Relaxed crystal structures

Nb2VC2 (C2/m), relaxed in r2SCAN:
{"group": "C2/m", "cell": {"a": 14.7, "b": 3.1, "c": 5.358, "beta": 96.03}, "sites": [["Nb", "2a", 0, 0, 0], ["Nb", "2d", 0, 0.5, 0.5], ["Nb", "4i", 0.171, 0, 0.3813], ["V", "4i", 0.6638, 0, 0.8805], ["C", "4i", 0.0944, 0, 0.7008], ["C", "4i", 0.5923, 0, 0.1867]]}

Ta2Nb3C4 (C2/m), relaxed in r2SCAN:
{"group": "C2/m", "cell": {"a": 9.916, "b": 4.49, "c": 7.027, "beta": 135.17}, "sites": [["Nb", "2b", 0, 0.5, 0], ["Ta", "4i", 0.1085, 0, 0.7987], ["Nb", "4i", 0.3077, 0, 0.417], ["C", "4i", 0.4006, 0, 0.2001], ["C", "4i", 0.1976, 0, 0.6006]]}
